Relaxed point defects in MoS2 (P63/mmc)

Each is one defect in a periodic cell, named by the atoms that it adds and removes. Nearby atoms may have rearranged, and its site needn't be the most stable one. Unless it was free, the lattice is the bulk crystal's, which may come from another functional.

One interstitial Fe atom (FeMo18S36, atomic moments summing to 1.9 μB), loosely relaxed in r2SCAN+rVV10:
55
Lattice="9.5191 0 0 4.7596 8.2438 0 0 0 12.4349" pbc="T T T"
Fe 3.119 1.801 0.477
S 1.507 0.876 1.56
S 4.773 0.932 1.576
S 7.917 0.919 1.592
S 3.187 3.664 1.577
S 6.343 3.664 1.588
S 9.514 3.66 1.585
S 4.75 6.399 1.589
S 7.924 6.411 1.582
S 11.102 6.41 1.578
Mo 9.495 1.827 3.149
Mo 7.926 4.576 3.134
Mo 11.093 4.576 3.136
Mo 6.329 7.31 3.145
Mo 9.51 7.318 3.134
Mo 12.68 7.321 3.138
Mo 3.162 1.822 3.188
Mo 6.344 1.838 3.153
Mo 4.762 4.574 3.151
S 1.571 0.907 4.702
S 4.76 0.906 4.698
S 7.924 0.908 4.703
S 3.164 3.668 4.699
S 6.353 3.669 4.703
S 9.514 3.667 4.693
S 4.749 6.41 4.701
S 7.933 6.409 4.69
S 11.098 6.409 4.689
S 3.183 1.837 7.74
S 6.368 1.842 7.738
S 9.518 1.842 7.741
S 4.781 4.59 7.74
S 11.101 4.59 7.741
S 6.354 7.32 7.74
S 9.528 7.317 7.739
S 7.943 4.584 7.755
S 12.701 7.331 7.752
Mo 1.585 0.914 9.277
Mo 4.791 0.912 9.274
Mo 7.945 0.926 9.303
Mo 3.185 3.693 9.276
Mo 6.358 3.67 9.303
Mo 9.533 3.669 9.304
Mo 4.774 6.418 9.302
Mo 7.944 6.422 9.303
Mo 11.115 6.417 9.3
S 3.191 1.841 10.807
S 6.348 1.829 10.849
S 4.761 4.582 10.85
S 9.536 1.828 10.852
S 7.941 4.584 10.86
S 11.121 4.583 10.852
S 6.353 7.341 10.851
S 9.531 7.337 10.852
S 12.7 7.331 10.856

One interstitial Fe atom (FeMo18S36, charge -1, atomic moments summing to 1 μB), loosely relaxed in r2SCAN+rVV10:
55
Lattice="9.5191 0 0 4.7596 8.2438 0 0 0 12.4349" pbc="T T T"
Fe 3.155 1.821 0.522
S 1.555 0.905 1.509
S 4.772 0.922 1.523
S 3.18 3.67 1.528
S 7.933 0.925 1.577
S 6.339 3.662 1.569
S 9.523 3.666 1.571
S 4.763 6.411 1.576
S 7.934 6.416 1.57
S 11.103 6.411 1.577
Mo 6.341 1.831 3.125
Mo 9.508 1.835 3.136
Mo 4.755 4.576 3.125
Mo 7.924 4.574 3.118
Mo 11.091 4.576 3.139
Mo 6.344 7.316 3.135
Mo 9.507 7.316 3.139
Mo 12.686 7.324 3.121
Mo 3.163 1.822 3.172
S 1.575 0.91 4.684
S 4.76 0.91 4.681
S 7.925 0.909 4.683
S 3.168 3.666 4.682
S 6.345 3.663 4.677
S 9.508 3.666 4.682
S 4.75 6.411 4.682
S 7.928 6.403 4.68
S 11.109 6.415 4.683
S 3.177 1.835 7.762
S 6.359 1.841 7.752
S 9.516 1.84 7.754
S 4.775 4.584 7.754
S 7.939 4.582 7.768
S 11.1 4.585 7.755
S 6.351 7.319 7.753
S 9.523 7.318 7.753
S 12.698 7.33 7.761
Mo 1.581 0.912 9.296
Mo 4.781 0.91 9.295
Mo 7.939 0.925 9.314
Mo 3.18 3.685 9.298
Mo 6.353 3.667 9.318
Mo 9.529 3.666 9.319
Mo 4.771 6.414 9.314
Mo 7.94 6.42 9.318
Mo 11.111 6.415 9.31
S 3.177 1.833 10.87
S 6.343 1.827 10.867
S 9.529 1.824 10.868
S 4.757 4.579 10.867
S 7.937 4.582 10.874
S 11.117 4.583 10.866
S 6.346 7.337 10.866
S 9.528 7.334 10.865
S 12.696 7.329 10.867

One interstitial Fe atom (FeMo18S36, charge +1, atomic moments summing to 2.8 μB), loosely relaxed in r2SCAN+rVV10:
55
Lattice="9.5191 0 0 4.7596 8.2438 0 0 0 12.4349" pbc="T T T"
Fe 3.166 1.829 0.441
S 1.544 0.894 1.626
S 4.783 0.899 1.627
S 7.924 0.918 1.607
S 3.168 3.691 1.626
S 6.341 3.663 1.604
S 9.511 3.663 1.604
S 4.755 6.405 1.606
S 7.926 6.407 1.603
S 11.095 6.406 1.603
Mo 3.16 1.822 3.21
Mo 6.345 1.836 3.167
Mo 9.496 1.835 3.168
Mo 4.762 4.576 3.167
Mo 7.922 4.573 3.154
Mo 11.082 4.578 3.167
Mo 6.337 7.306 3.167
Mo 9.506 7.306 3.166
Mo 12.68 7.32 3.155
S 1.567 0.905 4.726
S 4.761 0.906 4.725
S 7.923 0.906 4.718
S 3.165 3.669 4.724
S 6.347 3.665 4.72
S 9.504 3.662 4.72
S 4.747 6.409 4.717
S 7.924 6.401 4.719
S 11.101 6.409 4.718
S 3.182 1.837 7.711
S 6.37 1.842 7.718
S 9.512 1.841 7.718
S 4.781 4.594 7.719
S 7.942 4.585 7.735
S 11.102 4.595 7.718
S 6.35 7.316 7.718
S 9.531 7.316 7.717
S 12.7 7.331 7.735
Mo 1.575 0.909 9.247
Mo 4.795 0.908 9.248
Mo 3.184 3.7 9.248
Mo 7.944 0.925 9.285
Mo 6.357 3.671 9.283
Mo 9.533 3.67 9.282
Mo 4.773 6.418 9.285
Mo 7.945 6.422 9.282
Mo 11.116 6.418 9.284
S 3.18 1.835 10.725
S 6.349 1.83 10.83
S 9.533 1.83 10.829
S 4.761 4.581 10.83
S 7.942 4.585 10.838
S 11.12 4.583 10.832
S 6.352 7.338 10.83
S 9.53 7.337 10.832
S 12.7 7.331 10.841

One interstitial Fe atom (FeMo18S36, charge +3, atomic moments summing to 4.8 μB), relaxed in r2SCAN+rVV10:
55
Lattice="9.5191 0 0 4.7596 8.2438 0 0 0 12.4349" pbc="T T T"
S 1.579 0.927 1.596
S 4.768 0.914 1.578
S 7.955 0.931 1.599
S 3.178 3.664 1.579
S 6.36 3.665 1.575
S 9.529 3.671 1.597
S 4.771 6.412 1.584
S 7.946 6.412 1.59
S 11.112 6.411 1.591
Mo 3.189 1.835 3.128
Mo 6.338 1.834 3.129
Mo 4.764 4.561 3.127
Mo 7.933 4.577 3.144
Mo 11.115 4.578 3.144
Mo 6.358 7.321 3.148
Mo 9.524 7.33 3.141
Mo 12.689 7.322 3.149
Mo 9.523 1.848 3.17
S 1.608 0.922 4.688
S 4.769 0.928 4.685
S 7.929 0.921 4.69
S 3.192 3.661 4.685
S 6.346 3.661 4.685
S 9.529 3.68 4.702
S 4.768 6.403 4.681
S 7.943 6.415 4.693
S 11.116 6.416 4.694
S 3.162 1.828 7.734
S 6.336 1.829 7.736
S 9.51 1.841 7.747
S 4.749 4.564 7.726
S 7.932 4.583 7.744
S 11.086 4.583 7.743
S 6.349 7.322 7.738
S 9.509 7.316 7.743
S 12.67 7.322 7.74
Mo 1.589 0.921 9.279
Mo 4.754 0.914 9.287
Mo 7.92 0.923 9.28
Mo 3.163 3.666 9.284
Mo 6.345 3.667 9.285
Mo 9.514 3.682 9.301
Mo 4.756 6.396 9.258
Mo 7.94 6.41 9.299
Mo 11.089 6.409 9.301
S 3.166 1.832 10.837
S 6.332 1.832 10.838
S 9.507 1.832 10.844
S 4.749 4.573 10.831
S 11.1 4.579 10.849
S 6.323 7.313 10.829
S 12.7 7.316 10.832
S 7.918 4.579 10.853
S 9.51 7.33 10.85
Fe -0.001 -0.001 12.432

One interstitial Fe atom (FeMo38S76, charge -2), relaxed in r2SCAN+rVV10:
115
Lattice="-11.1057 -8.2438 0 1.5865 -13.7397 0 -3.173 -5.4959 12.4349" pbc="T T T"
Fe -7.933 -6.412 0.544
S -7.969 -21.087 1.459
S -9.518 -18.321 1.544
S -6.348 -18.276 1.459
S -7.931 -10.075 1.543
S -6.308 -7.35 1.456
S -4.758 -4.582 1.541
S -7.935 -15.572 1.555
S -4.759 -15.573 1.555
S -1.587 -15.572 1.553
S -9.519 -12.822 1.553
S -6.345 -12.821 1.553
S -3.174 -12.824 1.551
S -0.001 -12.821 1.556
S -11.104 -10.077 1.556
S -4.761 -10.076 1.554
S -1.584 -10.077 1.554
S -3.172 -7.326 1.555
S 0.002 -7.329 1.552
S -1.588 -4.582 1.553
Mo -6.347 -20.151 3.109
Mo -9.522 -20.139 3.115
Mo -7.945 -17.405 3.116
Mo -4.745 -17.409 3.114
Mo -9.518 -14.652 3.11
Mo -6.347 -14.654 3.105
Mo -3.174 -14.652 3.109
Mo 0 -14.655 3.105
Mo -11.108 -11.908 3.109
Mo -7.932 -11.907 3.106
Mo -4.756 -11.907 3.11
Mo -1.589 -11.91 3.11
Mo -9.508 -9.168 3.116
Mo -6.354 -9.169 3.115
Mo -3.172 -9.16 3.105
Mo 0.001 -9.16 3.106
Mo -4.756 -6.398 3.115
Mo -1.583 -6.414 3.11
Mo -3.173 -3.664 3.105
S -7.925 -21.063 4.654
S -9.522 -18.318 4.666
S -6.345 -18.329 4.653
S -3.169 -18.319 4.665
S -11.103 -15.574 4.663
S -7.931 -15.569 4.666
S -4.763 -15.571 4.663
S -1.588 -15.573 4.661
S -9.519 -12.82 4.663
S -6.347 -12.822 4.661
S -3.174 -12.825 4.666
S -0.002 -12.828 4.665
S -11.11 -10.074 4.664
S -7.931 -10.079 4.665
S -4.756 -10.074 4.665
S -1.585 -10.077 4.661
S -6.355 -7.322 4.654
S -3.172 -7.332 4.664
S -1.59 -4.581 4.663
S -11.114 -22.894 7.755
S -9.518 -20.153 7.766
S -6.342 -20.15 7.766
S -11.105 -17.405 7.767
S -7.931 -17.407 7.766
S -4.761 -17.402 7.766
S -1.595 -17.398 7.755
S -12.692 -14.665 7.755
S -9.517 -14.667 7.752
S -6.345 -14.655 7.766
S -3.173 -14.654 7.768
S -11.105 -11.907 7.764
S -7.923 -11.903 7.753
S -4.756 -11.906 7.767
S -1.587 -11.906 7.767
S -9.51 -9.154 7.753
S -6.344 -9.159 7.767
S -3.173 -9.162 7.767
S -4.758 -6.411 7.767
Mo -9.519 -23.802 9.3
Mo -11.108 -21.07 9.32
Mo -7.928 -21.069 9.319
Mo -12.693 -18.32 9.324
Mo -9.519 -18.322 9.321
Mo -6.345 -18.32 9.323
Mo -3.173 -18.317 9.32
Mo -11.104 -15.569 9.317
Mo -7.934 -15.573 9.318
Mo -4.76 -15.571 9.322
Mo -1.583 -15.574 9.318
Mo -12.703 -12.831 9.301
Mo -9.507 -12.832 9.298
Mo -6.346 -12.821 9.319
Mo -3.172 -12.823 9.324
Mo -7.936 -10.079 9.317
Mo -4.758 -10.076 9.323
Mo -6.345 -7.327 9.323
Mo -3.17 -7.331 9.319
S -11.098 -22.904 10.872
S -7.939 -22.903 10.871
S -12.691 -20.152 10.88
S -9.518 -20.155 10.877
S -6.345 -20.152 10.879
S -11.104 -17.4 10.877
S -7.933 -17.403 10.878
S -4.758 -17.402 10.88
S -1.579 -17.408 10.872
S -6.348 -14.653 10.877
S -3.17 -14.657 10.878
S -12.691 -14.648 10.871
S -9.518 -14.647 10.869
S -11.105 -11.907 10.907
S -7.94 -11.912 10.869
S -4.76 -11.908 10.879
S -6.349 -9.162 10.877
S -3.172 -9.158 10.881
S -4.755 -6.41 10.877

One interstitial Fe atom (FeMo18S36, charge +2, atomic moments summing to 3.9 μB), relaxed in HSE06:
55
Lattice="9.5191 0 0 4.7596 8.2438 0 0 0 12.4349" pbc="T T T"
S 1.593 0.901 1.619
S 4.763 0.913 1.594
S 7.936 0.92 1.609
S 3.176 3.665 1.592
S 6.354 3.667 1.59
S 9.524 3.667 1.602
S 4.78 6.413 1.621
S 7.941 6.41 1.608
S 11.108 6.41 1.603
Mo 3.186 1.835 3.118
Mo 6.334 1.835 3.118
Mo 9.52 1.837 3.142
Mo 4.761 4.56 3.12
Mo 7.933 4.573 3.133
Mo 11.109 4.575 3.13
Mo 9.522 7.326 3.133
Mo 12.686 7.318 3.143
Mo 6.361 7.314 3.159
S 1.603 0.924 4.664
S 4.765 0.926 4.659
S 7.926 0.92 4.659
S 3.185 3.659 4.658
S 6.343 3.657 4.66
S 9.526 3.666 4.667
S 4.761 6.395 4.667
S 7.95 6.404 4.675
S 11.11 6.409 4.668
S 3.168 1.835 7.761
S 6.328 1.84 7.753
S 9.517 1.849 7.761
S 4.753 4.578 7.761
S 7.935 4.587 7.769
S 11.093 4.584 7.77
S 6.352 7.323 7.769
S 9.513 7.318 7.769
S 12.675 7.32 7.764
Mo 1.592 0.926 9.285
Mo 4.756 0.918 9.295
Mo 7.917 0.931 9.269
Mo 3.169 3.67 9.298
Mo 6.345 3.671 9.295
Mo 9.517 3.683 9.309
Mo 4.758 6.406 9.286
Mo 7.944 6.409 9.31
Mo 11.092 6.409 9.31
S 3.17 1.834 10.825
S 6.337 1.834 10.82
S 9.499 1.83 10.808
S 4.754 4.577 10.826
S 7.924 4.577 10.838
S 11.102 4.579 10.836
S 6.342 7.325 10.819
S 9.515 7.331 10.834
S 12.685 7.343 10.808
Fe 14.275 8.241 12.432

One interstitial Fe atom (FeMo18S36, charge +1, atomic moments summing to 2.8 μB), relaxed in HSE06:
55
Lattice="9.5191 0 0 4.7596 8.2438 0 0 0 12.4349" pbc="T T T"
Fe 3.168 1.832 0.394
S 1.538 0.89 1.686
S 4.789 0.893 1.686
S 7.923 0.917 1.655
S 3.166 3.701 1.686
S 6.339 3.661 1.653
S 9.511 3.661 1.651
S 4.754 6.404 1.655
S 7.925 6.408 1.65
S 11.094 6.406 1.652
Mo 3.16 1.823 3.223
Mo 6.347 1.834 3.195
Mo 9.494 1.832 3.194
Mo 4.762 4.578 3.194
Mo 7.923 4.574 3.178
Mo 11.082 4.58 3.194
Mo 6.334 7.304 3.193
Mo 9.508 7.305 3.193
Mo 12.679 7.319 3.183
S 1.567 0.905 4.726
S 4.76 0.907 4.725
S 7.923 0.906 4.722
S 3.165 3.668 4.726
S 6.35 3.666 4.722
S 9.502 3.664 4.721
S 4.747 6.409 4.722
S 7.924 6.398 4.721
S 11.1 6.408 4.723
S 3.182 1.837 7.701
S 6.375 1.844 7.716
S 9.507 1.842 7.717
S 4.786 4.598 7.716
S 7.942 4.585 7.737
S 11.098 4.598 7.716
S 6.349 7.312 7.716
S 9.532 7.311 7.715
S 12.7 7.332 7.738
Mo 1.574 0.909 9.217
Mo 4.797 0.908 9.217
Mo 3.184 3.701 9.217
Mo 7.944 0.926 9.264
Mo 6.357 3.671 9.26
Mo 9.534 3.67 9.259
Mo 4.774 6.417 9.264
Mo 7.945 6.423 9.259
Mo 11.114 6.417 9.262
S 3.181 1.835 10.658
S 6.345 1.829 10.784
S 9.537 1.829 10.784
S 4.758 4.579 10.784
S 7.942 4.585 10.793
S 11.123 4.58 10.785
S 6.353 7.343 10.784
S 9.529 7.341 10.785
S 12.699 7.331 10.797

One interstitial Fe atom (FeMo18S36, atomic moments summing to 1.9 μB), loosely relaxed in HSE06:
55
Lattice="9.5191 0 0 4.7596 8.2438 0 0 0 12.4349" pbc="T T T"
Fe 3.14 1.816 0.448
S 1.472 0.852 1.585
S 7.923 0.917 1.642
S 6.336 3.659 1.643
S 9.501 3.666 1.633
S 4.752 6.404 1.642
S 7.925 6.394 1.632
S 11.093 6.406 1.641
S 4.8 0.896 1.656
S 3.174 3.709 1.654
Mo 3.179 1.837 3.182
Mo 6.346 1.832 3.179
Mo 9.485 1.845 3.176
Mo 4.759 4.579 3.178
Mo 7.917 4.57 3.166
Mo 11.071 4.577 3.176
Mo 6.342 7.289 3.174
Mo 9.5 7.296 3.177
Mo 12.677 7.319 3.165
S 1.589 0.916 4.689
S 4.751 0.903 4.702
S 7.926 0.907 4.707
S 3.158 3.664 4.702
S 6.342 3.662 4.709
S 9.498 3.665 4.704
S 4.749 6.411 4.705
S 7.924 6.393 4.704
S 11.094 6.405 4.701
S 3.184 1.839 7.726
S 6.376 1.845 7.734
S 9.518 1.842 7.737
S 4.786 4.597 7.735
S 11.105 4.597 7.734
S 6.355 7.321 7.736
S 9.535 7.318 7.734
S 7.946 4.587 7.752
S 12.705 7.334 7.753
Mo 1.583 0.915 9.247
Mo 4.796 0.913 9.242
Mo 3.189 3.698 9.243
Mo 7.948 0.928 9.28
Mo 6.361 3.672 9.278
Mo 9.537 3.672 9.277
Mo 4.778 6.42 9.279
Mo 7.949 6.425 9.276
Mo 11.119 6.42 9.278
S 3.191 1.841 10.713
S 6.349 1.832 10.803
S 9.537 1.832 10.805
S 4.764 4.582 10.803
S 7.945 4.587 10.81
S 11.126 4.584 10.803
S 6.357 7.342 10.804
S 9.534 7.342 10.803
S 12.704 7.333 10.812

One interstitial Fe atom (FeMo18S36, charge -1, atomic moments summing to 1.1 μB), loosely relaxed in HSE06:
55
Lattice="9.5191 0 0 4.7596 8.2438 0 0 0 12.4349" pbc="T T T"
Fe 3.156 1.805 0.486
S 1.471 0.883 1.568
S 4.844 0.905 1.572
S 7.919 0.926 1.628
S 3.177 3.688 1.601
S 6.348 3.667 1.62
S 9.508 3.668 1.614
S 4.749 6.401 1.615
S 7.925 6.395 1.6
S 11.105 6.406 1.616
Mo 3.163 1.836 3.141
Mo 7.928 4.579 3.143
Mo 11.085 4.576 3.147
Mo 6.339 7.293 3.144
Mo 9.502 7.308 3.134
Mo 12.683 7.324 3.142
Mo 9.486 1.849 3.161
Mo 6.359 1.855 3.171
Mo 4.774 4.581 3.159
S 1.591 0.913 4.666
S 4.744 0.916 4.669
S 7.93 0.912 4.695
S 3.17 3.659 4.672
S 6.354 3.677 4.693
S 9.511 3.674 4.684
S 4.76 6.417 4.68
S 7.933 6.412 4.67
S 11.092 6.413 4.668
S 3.179 1.834 7.758
S 6.364 1.842 7.756
S 9.511 1.841 7.756
S 4.778 4.587 7.761
S 7.941 4.582 7.776
S 11.099 4.587 7.762
S 6.35 7.313 7.756
S 9.527 7.312 7.758
S 12.697 7.329 7.772
Mo 1.575 0.907 9.266
Mo 4.788 0.906 9.269
Mo 7.94 0.924 9.3
Mo 3.182 3.691 9.278
Mo 6.357 3.668 9.302
Mo 9.531 3.665 9.303
Mo 4.771 6.415 9.302
Mo 7.942 6.42 9.301
Mo 11.112 6.414 9.299
S 3.178 1.836 10.796
S 6.34 1.826 10.827
S 9.536 1.824 10.83
S 4.76 4.578 10.828
S 7.94 4.582 10.835
S 11.118 4.58 10.831
S 6.35 7.342 10.828
S 9.529 7.337 10.828
S 12.697 7.329 10.833

One interstitial Fe atom (FeMo18S36, charge -2), loosely relaxed in HSE06:
55
Lattice="9.5191 0 0 4.7596 8.2438 0 0 0 12.4349" pbc="T T T"
Fe 3.163 1.823 0.565
S 1.542 0.894 1.491
S 4.799 0.907 1.492
S 3.184 3.698 1.489
S 7.932 0.927 1.594
S 6.347 3.664 1.58
S 9.521 3.665 1.579
S 4.766 6.407 1.592
S 7.935 6.41 1.579
S 11.109 6.412 1.594
Mo 3.168 1.826 3.098
Mo 6.347 1.846 3.127
Mo 9.51 1.845 3.127
Mo 4.772 4.571 3.125
Mo 7.931 4.576 3.113
Mo 11.092 4.569 3.122
Mo 6.355 7.31 3.125
Mo 9.505 7.316 3.122
Mo 12.692 7.325 3.111
S 1.6 0.923 4.632
S 4.743 0.922 4.632
S 3.172 3.645 4.632
S 9.516 3.667 4.65
S 7.934 6.407 4.648
S 11.11 6.413 4.644
S 7.932 0.911 4.653
S 6.352 3.667 4.653
S 4.758 6.412 4.651
S 3.173 1.834 7.804
S 6.35 1.839 7.79
S 9.513 1.837 7.789
S 4.767 4.58 7.792
S 7.935 4.58 7.801
S 11.098 4.581 7.792
S 6.346 7.321 7.788
S 9.518 7.322 7.791
S 12.692 7.329 7.796
Mo 1.581 0.913 9.316
Mo 4.768 0.913 9.318
Mo 7.934 0.924 9.326
Mo 3.174 3.677 9.322
Mo 6.35 3.666 9.328
Mo 9.525 3.663 9.33
Mo 4.766 6.414 9.325
Mo 7.934 6.42 9.329
Mo 11.105 6.414 9.321
S 3.165 1.829 10.925
S 6.336 1.828 10.858
S 9.527 1.824 10.86
S 4.754 4.577 10.857
S 7.934 4.581 10.861
S 11.111 4.581 10.858
S 6.345 7.338 10.859
S 9.521 7.334 10.857
S 12.692 7.329 10.856
